Relaxed structures from a DFT study of interstitial F at the Lomer edge dislocation in Si (Fd-3m)

They can include metastable forms and reference structures, such as a clean host or a free molecule. Learned potentials proposed many of the starting structures, and made any amorphous part.

The defect in the dipole's cell (FSi560, charge -3), relaxed in r2SCAN:
561
Lattice="19.118 -19.3038 -1.9265 19.1181 19.3038 1.9234 0 0 15.3992" pbc="T T T"
Si 19.212 -17.242 0.002
Si 21.225 -15.861 0.002
Si 17.4 -15.836 0.004
Si 15.895 -11.687 -0.001
Si 19.636 -11.738 0
Si 23.481 -11.73 0
Si 12.127 -11.561 0
Si 25.459 -10.364 0
Si 10.194 -10.296 0
Si 14.052 -10.296 0
Si 17.785 -10.323 0
Si 21.561 -10.345 0.001
Si 8.281 -6.473 0
Si 12.125 -6.471 -0.001
Si 15.836 -6.307 0.001
Si 19.539 -6.197 0.004
Si 23.4 -6.169 0.004
Si 31.314 -6.073 0.025
Si 27.361 -6.029 -0.006
Si 10.202 -5.238 -0.001
Si 6.498 -5.023 -0.001
Si 13.907 -5.02 -0.001
Si 17.589 -4.811 0.001
Si 21.397 -4.799 0.003
Si 25.286 -4.731 0.002
Si 33.346 -4.744 -0.007
Si 9.012 -1.243 -0.002
Si 11.394 -1.238 -0.002
Si 5.422 -0.762 0.001
Si 14.978 -0.762 0
Si 1.553 -0.704 0.001
Si 18.818 -0.709 0.003
Si 22.657 -0.661 0.016
Si 35.935 -0.656 -0.002
Si 32.005 -0.538 0.003
Si 29.376 -4.646 0.051
Si 26.477 -0.425 0.079
Si 18.853 -18.589 1.925
Si 17.589 -14.482 1.927
Si 21.406 -14.49 1.926
Si 19.539 -13.103 1.927
Si 23.407 -13.131 1.926
Si 15.823 -13.002 1.924
Si 10.199 -9.013 1.925
Si 14.056 -9.011 1.925
Si 17.789 -8.986 1.926
Si 21.562 -8.954 1.927
Si 25.459 -8.93 1.926
Si 29.317 -8.933 1.928
Si 8.266 -7.749 1.925
Si 12.132 -7.748 1.924
Si 15.9 -7.622 1.925
Si 19.637 -7.566 1.928
Si 23.48 -7.569 1.928
Si 27.386 -7.48 1.919
Si 10.204 -3.99 1.923
Si 6.59 -3.72 1.924
Si 13.817 -3.716 1.923
Si 17.396 -3.457 1.927
Si 21.206 -3.433 1.93
Si 25.141 -3.338 1.929
Si 33.477 -3.348 1.917
Si 29.305 -3.101 1.903
Si 8.514 -2.477 1.923
Si 11.892 -2.475 1.922
Si 4.992 -2.097 1.924
Si 15.417 -2.095 1.923
Si 19.204 -2.051 1.924
Si 23.045 -2.02 1.928
Si 35.575 -2.012 1.919
Si 27.021 -1.881 1.91
Si 31.581 -1.896 1.917
Si 7.95 1.898 1.924
Si 12.445 1.9 1.923
Si 3.948 2.026 1.926
Si 16.426 2.032 1.921
Si 20.269 2.064 1.93
Si 34.538 2.102 1.925
Si 27.611 2.482 1.923
Si 30.987 2.457 1.911
Si 10.201 3.115 1.923
Si 6.053 3.344 1.925
Si 14.337 3.35 1.919
Si 18.269 3.443 1.921
Si 22.063 3.492 1.935
Si 25.681 3.721 1.927
Si 32.915 3.703 1.919
Si 29.308 3.987 1.923
Si 8.263 7.486 1.925
Si 12.127 7.486 1.923
Si 16.027 7.571 1.921
Si 19.861 7.574 1.923
Si 23.604 7.625 1.925
Si 27.378 7.745 1.925
Si 10.197 8.928 1.925
Si 14.056 8.932 1.923
Si 17.942 8.965 1.922
Si 21.715 8.987 1.923
Si 25.453 9.008 1.924
Si 23.687 12.995 1.923
Si 16.117 13.139 1.928
Si 19.982 13.111 1.924
Si 18.121 14.499 1.921
Si 21.936 14.489 1.923
Si 24.032 2.147 1.962
Si 19.206 -17.246 3.849
Si 21.222 -15.863 3.849
Si 17.393 -15.841 3.849
Si 10.196 -10.295 3.85
Si 14.053 -10.296 3.85
Si 8.28 -6.471 3.849
Si 12.124 -6.471 3.849
Si 15.838 -6.306 3.85
Si 27.353 -6.035 3.844
Si 31.274 -6.043 3.838
Si 10.202 -5.238 3.848
Si 6.495 -5.023 3.849
Si 13.908 -5.02 3.848
Si 33.333 -4.74 3.844
Si 29.312 -4.564 3.835
Si 9.013 -1.243 3.847
Si 11.396 -1.239 3.847
Si 5.417 -0.763 3.85
Si 14.988 -0.763 3.849
Si 1.545 -0.706 3.85
Si 35.909 -0.664 3.846
Si 31.962 -0.548 3.845
Si 7.554 0.546 3.849
Si 12.854 0.553 3.846
Si 3.609 0.67 3.85
Si 16.787 0.683 3.843
Si 20.645 0.717 3.847
Si 34.098 0.766 3.846
Si 28.106 1.238 3.846
Si 30.493 1.235 3.847
Si 10.196 4.578 3.848
Si 14.208 4.745 3.845
Si 18.092 4.81 3.847
Si 33.012 5.011 3.844
Si 29.31 5.233 3.849
Si 12.156 6.043 3.847
Si 16.1 6.173 3.846
Si 23.667 6.309 3.849
Si 27.387 6.468 3.849
Si 31.233 6.466 3.849
Si 21.723 10.322 3.848
Si 25.459 10.294 3.849
Si 17.951 10.352 3.849
Si 16.036 11.733 3.85
Si 19.878 11.743 3.848
Si 23.615 11.681 3.848
Si 22.123 15.847 3.848
Si 18.295 15.871 3.846
Si 20.313 17.254 3.848
Si 15.894 -11.687 3.85
Si 19.638 -11.735 3.85
Si 23.481 -11.729 3.851
Si 12.129 -11.561 3.85
Si 25.458 -10.363 3.851
Si 17.785 -10.323 3.851
Si 21.562 -10.343 3.852
Si 19.542 -6.198 3.853
Si 23.401 -6.169 3.853
Si 17.593 -4.813 3.851
Si 21.403 -4.803 3.852
Si 25.291 -4.738 3.85
Si 18.842 -0.713 3.85
Si 22.701 -0.676 3.856
Si 26.642 -0.548 3.85
Si 24.498 0.772 3.852
Si 6.179 4.743 3.85
Si 21.894 4.836 3.858
Si 25.599 5.024 3.851
Si 8.239 6.04 3.85
Si 19.949 6.211 3.85
Si 14.071 10.342 3.865
Si 12.161 11.775 3.864
Si 18.852 -18.59 5.772
Si 17.588 -14.482 5.771
Si 21.405 -14.491 5.773
Si 19.539 -13.104 5.772
Si 23.406 -13.133 5.774
Si 15.823 -13.002 5.776
Si 10.198 -9.013 5.774
Si 14.056 -9.01 5.775
Si 17.789 -8.986 5.776
Si 21.561 -8.954 5.778
Si 25.456 -8.927 5.776
Si 29.31 -8.922 5.773
Si 8.265 -7.748 5.774
Si 12.131 -7.747 5.774
Si 15.9 -7.621 5.775
Si 19.637 -7.566 5.777
Si 23.48 -7.568 5.778
Si 27.382 -7.476 5.775
Si 10.204 -3.99 5.773
Si 6.59 -3.72 5.774
Si 13.818 -3.716 5.773
Si 17.401 -3.457 5.776
Si 21.216 -3.434 5.778
Si 25.158 -3.342 5.779
Si 33.46 -3.346 5.773
Si 29.31 -3.114 5.775
Si 8.514 -2.477 5.772
Si 11.893 -2.475 5.772
Si 4.99 -2.098 5.774
Si 15.42 -2.096 5.773
Si 19.212 -2.054 5.773
Si 23.062 -2.027 5.777
Si 35.568 -2.018 5.772
Si 27.054 -1.896 5.775
Si 31.566 -1.896 5.774
Si 7.949 1.897 5.773
Si 12.448 1.898 5.771
Si 3.945 2.024 5.774
Si 16.434 2.029 5.769
Si 20.283 2.056 5.772
Si 24.075 2.105 5.774
Si 34.524 2.097 5.772
Si 27.611 2.472 5.775
Si 30.993 2.468 5.775
Si 10.201 3.113 5.771
Si 6.051 3.342 5.774
Si 14.341 3.347 5.768
Si 18.28 3.437 5.767
Si 22.09 3.465 5.771
Si 25.686 3.716 5.774
Si 32.918 3.713 5.773
Si 29.305 3.984 5.774
Si 8.26 7.483 5.778
Si 12.126 7.485 5.774
Si 16.033 7.563 5.778
Si 19.861 7.576 5.772
Si 23.608 7.625 5.773
Si 27.381 7.745 5.774
Si 10.192 8.929 5.776
Si 14.064 8.923 5.782
Si 17.942 8.964 5.773
Si 21.717 8.986 5.773
Si 25.455 9.008 5.773
Si 23.683 12.996 5.772
Si 16.107 13.138 5.772
Si 19.975 13.112 5.772
Si 18.109 14.5 5.771
Si 21.929 14.489 5.773
Si 19.21 -17.243 7.696
Si 21.224 -15.861 7.696
Si 17.399 -15.836 7.694
Si 15.894 -11.687 7.701
Si 19.635 -11.739 7.7
Si 23.48 -11.732 7.699
Si 12.127 -11.561 7.7
Si 25.457 -10.364 7.699
Si 10.194 -10.296 7.699
Si 14.052 -10.297 7.699
Si 17.785 -10.323 7.701
Si 21.56 -10.346 7.701
Si 8.279 -6.472 7.699
Si 12.124 -6.47 7.698
Si 15.837 -6.306 7.699
Si 19.541 -6.198 7.702
Si 23.401 -6.169 7.703
Si 27.353 -6.035 7.708
Si 31.274 -6.044 7.707
Si 10.201 -5.238 7.698
Si 6.495 -5.023 7.698
Si 13.907 -5.02 7.698
Si 17.592 -4.812 7.701
Si 21.402 -4.803 7.702
Si 25.291 -4.738 7.705
Si 33.333 -4.741 7.701
Si 29.312 -4.565 7.714
Si 9.013 -1.243 7.697
Si 11.396 -1.239 7.697
Si 5.417 -0.763 7.699
Si 14.988 -0.763 7.698
Si 1.544 -0.706 7.699
Si 18.841 -0.713 7.698
Si 22.701 -0.677 7.7
Si 35.909 -0.665 7.698
Si 26.643 -0.549 7.702
Si 31.961 -0.548 7.702
Si 7.554 0.546 7.698
Si 12.853 0.552 7.695
Si 3.609 0.67 7.699
Si 16.787 0.683 7.693
Si 20.644 0.717 7.696
Si 24.499 0.771 7.696
Si 34.098 0.765 7.698
Si 28.106 1.238 7.704
Si 30.493 1.235 7.703
Si 10.195 4.576 7.697
Si 6.177 4.74 7.699
Si 14.209 4.743 7.694
Si 18.099 4.803 7.692
Si 21.897 4.834 7.686
Si 25.6 5.023 7.697
Si 33.012 5.01 7.703
Si 29.311 5.232 7.699
Si 8.236 6.035 7.698
Si 12.155 6.04 7.695
Si 16.11 6.159 7.693
Si 19.952 6.208 7.691
Si 23.669 6.309 7.696
Si 27.388 6.467 7.698
Si 31.233 6.466 7.698
Si 21.72 10.324 7.696
Si 25.457 10.295 7.697
Si 14.051 10.371 7.697
Si 17.946 10.354 7.697
Si 16.03 11.738 7.697
Si 19.874 11.745 7.697
Si 23.613 11.682 7.697
Si 12.128 11.829 7.698
Si 22.12 15.846 7.698
Si 18.291 15.87 7.698
Si 20.309 17.253 7.698
Si 18.863 -18.586 9.618
Si 17.585 -14.486 9.624
Si 21.403 -14.493 9.624
Si 19.536 -13.107 9.625
Si 23.405 -13.134 9.624
Si 15.822 -13.003 9.626
Si 10.198 -9.014 9.624
Si 14.056 -9.011 9.624
Si 17.789 -8.985 9.625
Si 21.561 -8.955 9.626
Si 25.459 -8.931 9.625
Si 29.317 -8.934 9.617
Si 8.265 -7.749 9.623
Si 12.131 -7.748 9.623
Si 15.9 -7.622 9.624
Si 19.637 -7.565 9.627
Si 23.48 -7.57 9.626
Si 27.386 -7.482 9.63
Si 10.203 -3.991 9.623
Si 6.59 -3.72 9.623
Si 13.816 -3.716 9.622
Si 17.395 -3.457 9.626
Si 21.205 -3.433 9.627
Si 25.141 -3.338 9.628
Si 33.476 -3.349 9.629
Si 29.306 -3.103 9.648
Si 8.513 -2.477 9.622
Si 11.892 -2.475 9.622
Si 4.992 -2.097 9.624
Si 15.416 -2.095 9.623
Si 19.203 -2.051 9.624
Si 23.045 -2.02 9.627
Si 35.575 -2.013 9.626
Si 27.022 -1.882 9.643
Si 31.581 -1.897 9.63
Si 7.949 1.897 9.623
Si 12.446 1.899 9.621
Si 3.947 2.025 9.624
Si 16.427 2.03 9.618
Si 20.272 2.062 9.617
Si 24.036 2.145 9.588
Si 34.537 2.101 9.62
Si 27.611 2.482 9.627
Si 30.987 2.456 9.638
Si 10.2 3.114 9.621
Si 6.052 3.342 9.624
Si 14.337 3.349 9.618
Si 18.271 3.44 9.619
Si 22.065 3.49 9.609
Si 25.682 3.722 9.622
Si 32.915 3.703 9.628
Si 29.309 3.987 9.625
Si 8.26 7.482 9.621
Si 12.126 7.485 9.619
Si 16.033 7.561 9.611
Si 19.863 7.572 9.617
Si 23.605 7.625 9.62
Si 27.378 7.745 9.622
Si 10.191 8.929 9.621
Si 14.065 8.921 9.61
Si 17.944 8.961 9.618
Si 21.716 8.986 9.62
Si 25.453 9.008 9.621
Si 23.683 12.996 9.622
Si 16.107 13.138 9.623
Si 19.975 13.112 9.622
Si 18.109 14.499 9.624
Si 21.929 14.489 9.623
Si 19.206 -17.246 11.549
Si 21.222 -15.864 11.549
Si 17.392 -15.843 11.549
Si 15.895 -11.686 11.55
Si 19.636 -11.738 11.55
Si 23.48 -11.731 11.55
Si 12.127 -11.56 11.55
Si 25.459 -10.365 11.55
Si 10.194 -10.296 11.549
Si 14.052 -10.296 11.549
Si 8.281 -6.473 11.548
Si 12.124 -6.471 11.548
Si 15.836 -6.307 11.548
Si 31.314 -6.076 11.518
Si 10.202 -5.239 11.547
Si 6.498 -5.023 11.548
Si 13.906 -5.02 11.547
Si 29.377 -4.65 11.497
Si 9.012 -1.244 11.547
Si 11.394 -1.239 11.546
Si 5.422 -0.762 11.548
Si 14.978 -0.762 11.548
Si 1.553 -0.704 11.547
Si 18.819 -0.71 11.547
Si 22.659 -0.662 11.542
Si 35.935 -0.656 11.546
Si 32.005 -0.538 11.544
Si 26.482 -0.427 11.476
Si 7.556 0.547 11.548
Si 12.848 0.554 11.545
Si 3.613 0.671 11.549
Si 16.773 0.686 11.544
Si 20.615 0.725 11.544
Si 24.405 0.843 11.513
Si 34.116 0.767 11.538
Si 10.195 4.577 11.546
Si 6.178 4.742 11.549
Si 14.207 4.747 11.543
Si 18.09 4.811 11.543
Si 21.893 4.835 11.542
Si 25.592 5.026 11.546
Si 29.306 5.237 11.548
Si 8.238 6.039 11.547
Si 12.155 6.043 11.544
Si 16.099 6.173 11.543
Si 19.948 6.211 11.544
Si 23.663 6.313 11.546
Si 27.383 6.469 11.548
Si 31.231 6.467 11.548
Si 14.071 10.341 11.528
Si 21.722 10.321 11.545
Si 25.458 10.293 11.547
Si 17.951 10.35 11.544
Si 16.036 11.731 11.544
Si 19.878 11.742 11.546
Si 23.614 11.681 11.546
Si 12.161 11.772 11.532
Si 22.122 15.847 11.547
Si 18.294 15.87 11.55
Si 20.312 17.254 11.548
Si 17.786 -10.322 11.55
Si 21.561 -10.345 11.551
Si 19.539 -6.197 11.552
Si 23.4 -6.169 11.551
Si 27.361 -6.031 11.557
Si 17.588 -4.811 11.551
Si 21.397 -4.799 11.552
Si 25.285 -4.731 11.554
Si 33.345 -4.746 11.552
Si 28.084 1.243 11.557
Si 30.48 1.207 11.559
Si 33.01 5.01 11.551
Si 18.862 -18.585 13.479
Si 17.585 -14.486 13.474
Si 21.404 -14.493 13.474
Si 19.537 -13.106 13.474
Si 23.406 -13.133 13.474
Si 15.822 -13.003 13.473
Si 10.198 -9.013 13.474
Si 14.056 -9.01 13.474
Si 17.789 -8.984 13.475
Si 21.562 -8.953 13.476
Si 25.458 -8.928 13.475
Si 29.323 -8.931 13.472
Si 8.265 -7.749 13.474
Si 12.131 -7.748 13.473
Si 15.9 -7.621 13.474
Si 19.637 -7.564 13.477
Si 23.481 -7.567 13.477
Si 27.389 -7.484 13.475
Si 10.204 -3.992 13.473
Si 30.32 -3.801 13.473
Si 6.598 -3.722 13.473
Si 13.81 -3.717 13.473
Si 17.375 -3.458 13.476
Si 21.155 -3.433 13.478
Si 33.599 -3.354 13.472
Si 25.009 -3.346 13.478
Si 8.517 -2.478 13.472
Si 11.889 -2.474 13.472
F 28.118 -2.185 13.482
Si 5.006 -2.096 13.474
Si 15.404 -2.094 13.473
Si 19.172 -2.048 13.474
Si 22.965 -2.001 13.478
Si 35.662 -2.009 13.472
Si 31.778 -1.901 13.473
Si 26.582 -1.633 13.478
Si 7.949 1.898 13.473
Si 12.444 1.9 13.471
Si 3.946 2.025 13.475
Si 16.423 2.033 13.47
Si 20.267 2.065 13.473
Si 24.037 2.139 13.475
Si 34.525 2.094 13.472
Si 27.601 2.49 13.475
Si 30.976 2.458 13.475
Si 10.2 3.115 13.471
Si 6.052 3.344 13.474
Si 14.335 3.351 13.468
Si 18.267 3.444 13.469
Si 22.064 3.488 13.472
Si 25.672 3.727 13.474
Si 32.909 3.7 13.473
Si 29.301 3.991 13.474
Si 8.262 7.485 13.474
Si 12.127 7.486 13.47
Si 16.027 7.571 13.469
Si 19.86 7.574 13.47
Si 23.603 7.625 13.473
Si 27.377 7.745 13.473
Si 10.197 8.928 13.472
Si 14.056 8.932 13.469
Si 17.941 8.965 13.471
Si 21.714 8.987 13.471
Si 25.452 9.008 13.472
Si 23.687 12.995 13.471
Si 16.117 13.138 13.466
Si 19.982 13.11 13.47
Si 18.121 14.498 13.475
Si 21.935 14.489 13.472
Si 7.556 0.547 15.399
Si 12.848 0.555 15.396
Si 3.614 0.671 15.401
Si 16.773 0.687 15.394
Si 20.614 0.727 15.401
Si 24.402 0.845 15.437
Si 34.116 0.767 15.406
Si 28.083 1.243 15.393
Si 30.479 1.207 15.39
Si 10.196 4.577 15.397
Si 6.179 4.743 15.399
Si 14.207 4.747 15.394
Si 18.09 4.811 15.395
Si 21.893 4.836 15.401
Si 25.592 5.026 15.402
Si 33.01 5.01 15.395
Si 29.306 5.237 15.399
Si 8.239 6.04 15.398
Si 12.155 6.044 15.395
Si 16.099 6.173 15.394
Si 19.948 6.211 15.396
Si 23.662 6.312 15.399
Si 27.382 6.469 15.399
Si 31.231 6.467 15.398
Si 21.72 10.323 15.397
Si 25.457 10.294 15.398
Si 14.052 10.365 15.396
Si 17.946 10.355 15.396
Si 16.031 11.741 15.397
Si 19.875 11.744 15.397
Si 23.613 11.682 15.397
Si 12.138 11.819 15.398
Si 22.145 15.846 15.397
Si 18.355 15.868 15.398
Si 20.344 17.253 15.397
